Relaxed crystal structures

KNaO (F-43m), relaxed in r2SCAN:
{"group": "F-43m", "cell": {"a": 6.01}, "sites": [["O", "4a", 0, 0, 0], ["Na", "4c", 0.25, 0.25, 0.25], ["K", "4d", 0.75, 0.75, 0.75]]}

K2Na4S3 (I4/mmm), relaxed in r2SCAN:
{"group": "I4/mmm", "cell": {"a": 4.572, "c": 21.398}, "sites": [["S", "2a", 0, 0, 0], ["Na", "8g", 0, 0.5, 0.0755], ["K", "4e", 0, 0, 0.1999], ["S", "4e", 0, 0, 0.3482]]}

Na6OS2 (P-62m), relaxed in r2SCAN:
{"group": "P-62m", "cell": {"a": 6.97, "c": 3.853}, "sites": [["Na", "3f", 0.2306, 0, 0], ["Na", "3g", 0.5936, 0, 0.5], ["S", "2c", "1/3", "2/3", 0], ["O", "1b", 0, 0, 0.5]]}

KNaO (P-62m), relaxed in r2SCAN:
{"group": "P-62m", "cell": {"a": 6.414, "c": 4.022}, "sites": [["Na", "3f", 0.2681, 0, 0], ["K", "3g", 0.5841, 0, 0.5], ["O", "2c", "1/3", "2/3", 0], ["O", "1b", 0, 0, 0.5]]}

Na6OS2 (R-3), relaxed in r2SCAN:
{"group": "R-3", "cell": {"a": 6.934, "c": 13.486}, "sites": [["O", "3a", 0, 0, 0], ["S", "6c", 0, 0, 0.2776], ["Na", "18f", 0.2543, 0.2945, 0.0805]]}

Na2S (P-62m), relaxed in PBE:
{"group": "P-62m", "cell": {"a": 7.271, "c": 4.235}, "sites": [["Na", "3f", 0.2573, 0, 0], ["Na", "3g", 0.5848, 0, 0.5], ["S", "2c", "1/3", "2/3", 0], ["S", "1b", 0, 0, 0.5]]}
